Relaxed surfaces of LiGa2HgZnNaS6 (C2)

Miller indices refer to the conventional cell with roughly a = 5.8 Å, b = 16.2 Å, c = 5.7 Å, beta = 90.2°. A slab's termination, or an adsorbate's site, needn't be the most stable one. Unless it was free, the lattice is the bulk crystal's, which may come from another functional.

A (130) slab (6 Ga, 3 Hg, 3 Li, 3 Na, 18 S and 3 Zn atoms), relaxed in r2SCAN with the first 12 atoms held:
36
Lattice="5.6252 0 0 -0.0289 11.8617 0 0 0 24.9201" pbc="T T F"
S 4.504 1.859 11.449
Ga 5.596 3.867 11.412
S 4.173 5.689 11.352
Li 5.587 7.763 11.474
Zn 5.577 11.604 11.597
S 4.174 9.766 11.681
Na 2.784 2.002 13.428
S 1.064 3.986 13.417
Ga 2.764 9.916 13.421
S 1.355 11.662 13.435
S 1.375 8.046 13.533
Hg 2.774 5.826 13.568
S 4.697 9.512 7.196
S 4.313 1.409 7.289
S 4.06 5.686 7.628
Li 5.307 3.607 7.781
Ga 5.349 11.461 7.969
Zn 5.365 7.505 8.094
Na 2.914 9.562 9.254
Hg 2.951 1.683 9.412
Ga 2.769 5.669 9.462
S 1.389 3.8 9.558
S 1.409 7.457 9.618
S 1.23 11.579 9.601
S 4.188 9.936 15.279
Ga -0.002 8.062 15.396
Li 5.618 0.152 15.5
Zn 5.562 4.14 15.54
S 4.377 6.144 15.466
S 4.273 2.193 15.641
Ga 2.466 2.278 16.874
Hg 2.284 10.226 16.945
S 1.415 4.142 17.307
S 0.923 8.217 17.426
S 1.389 0.504 17.6
Na 2.877 6.364 17.692

A (101) slab (12 Ga, 6 Hg, 6 Li, 6 Na, 36 S and 6 Zn atoms), relaxed in r2SCAN:
72
Lattice="8.0963 0 0 0 16.1117 0 0 0 25.3479" pbc="T T F"
S 5.746 11.017 7.152
S 6.13 15.734 7.214
S 2.069 5.683 7.303
Na 7.999 9.619 7.333
S 1.821 0.237 7.691
S 5.92 5.504 7.786
S 2.076 11.136 7.788
Li 3.93 14.851 7.799
Ga 8.039 15.239 8.023
Zn 4.015 9.983 8.089
Ga 3.882 4.742 8.173
Hg 0.539 4.264 8.401
Na 5.75 1.335 9.236
Hg 6.12 11.992 9.317
S 3.97 8.1 9.413
S 3.636 2.967 9.5
Ga 5.933 6.984 9.571
Li 1.79 7.054 9.604
Zn 1.858 1.314 9.72
S 7.784 8.233 9.667
Ga 1.913 12.317 9.655
S 0.013 13.655 9.669
S 3.844 13.563 9.871
S 7.942 2.737 10.063
S 5.913 5.665 11.538
S 1.653 10.897 11.453
S 1.935 0.039 11.619
Na 3.927 9.576 11.616
S 5.709 0.151 11.718
S 1.595 5.59 11.71
Zn 7.872 9.455 11.676
S 6.11 11.046 11.732
Ga 3.861 14.97 11.686
Li 7.837 15.021 11.714
Hg 3.83 4.125 11.802
Ga 7.767 4.295 11.804
Hg 1.674 12.18 13.546
Ga 5.833 12.351 13.544
S 7.49 2.99 13.616
Li 5.763 6.965 13.634
S 7.891 8.207 13.63
S 3.908 13.646 13.638
Zn 5.728 1.399 13.672
Na 1.577 1.52 13.732
Ga 1.642 6.915 13.662
S 3.568 8.095 13.729
S 7.687 13.721 13.81
S 3.851 2.841 13.895
S 5.658 10.793 15.285
S 1.659 5.507 15.477
Zn 3.645 9.37 15.628
S 5.816 0.177 15.681
Ga 3.591 4.261 15.693
S 5.49 5.599 15.679
Li 3.713 15.11 15.744
S 1.867 11.023 15.848
Ga 7.667 15.039 15.776
S 1.534 0.044 15.935
Hg 7.48 3.936 16.031
Na 7.85 9.391 16.112
Hg 4.964 12.32 16.947
Ga 1.621 12.797 17.175
Zn 1.489 1.927 17.259
Ga 5.561 7.183 17.325
Li 1.574 6.795 17.549
S 3.427 3.08 17.56
S 7.68 13.56 17.562
S 3.682 8.293 17.657
Na 5.601 1.564 18.015
S 3.434 13.739 18.045
S 7.469 7.678 18.134
S 7.854 2.961 18.196

A (110) slab (4 Ga, 2 Hg, 2 Li, 2 Na, 12 S and 2 Zn atoms), relaxed in r2SCAN with the first 12 atoms held:
24
Lattice="5.6252 0 0 -0.0096 8.5627 0 0 0 26.7085" pbc="T T F"
S 1.394 1.509 10.946
Ga 5.606 6.051 11.022
S 4.183 7.695 11.807
Na 2.793 3.466 11.953
Li 5.606 0.918 12.871
S 1.073 5.233 12.856
Hg 2.784 6.797 13.838
S 4.193 2.6 13.977
Zn 5.596 4.271 14.748
S 1.394 0.221 14.828
Ga 2.784 1.933 15.59
S 4.494 6.218 15.591
Li 5.495 7.71 8.177
S 4 0.851 8.486
S 1.505 6.666 9.43
Zn 5.267 2.311 9.734
S 4.454 4.393 10.014
Ga 2.71 8.467 10.089
Ga 0 7.96 16.436
S 1.344 3.387 16.475
S 4.359 1.226 17.278
Na 2.815 5.255 17.521
Hg 2.647 8.496 18.197
S 0.82 7.1 18.439

A (021) slab (6 Ga, 3 Hg, 3 Li, 3 Na, 18 S and 3 Zn atoms), relaxed in r2SCAN with the first 12 atoms held:
36
Lattice="5.8044 0 0 -2.8835 9.8255 0 0 0 27.9018" pbc="T T F"
Hg 2.893 8.248 12.022
S 1.283 6.193 12.287
Li 2.884 4.299 12.695
S 1.268 2.503 13.157
Na 2.874 0.468 13.45
S -1.464 8.2 14.08
Ga -0.019 6.431 14.184
S -1.32 4.568 14.614
Ga -0.028 2.661 14.982
S 4.48 0.894 15.461
S 1.427 6.943 15.88
Zn 2.884 8.839 15.865
S 1.036 9.438 7.579
Hg -0.088 0.888 8.313
Na 3.124 3.991 8.411
S 1.095 5.667 8.401
Li 2.408 7.544 8.458
S 1.675 1.85 9.495
Ga 0.001 9.684 9.637
S -1.328 7.838 9.931
Ga 0.054 5.849 10.324
S 4.415 4.145 10.73
S 4.401 0.392 11.25
Zn -0.038 2.413 11.334
Hg 2.822 4.985 16.656
S 1.263 2.946 16.867
Li 2.956 1.201 17.425
S -1.479 9.087 17.634
Na 0.134 7.134 18.429
S -1.392 4.988 18.563
Ga 0.02 3.151 18.903
Ga 2.769 9.285 19.186
S 4.503 1.34 19.379
Zn 2.589 5.407 19.909
S 2.011 7.584 20.331
S 1.35 3.689 20.563
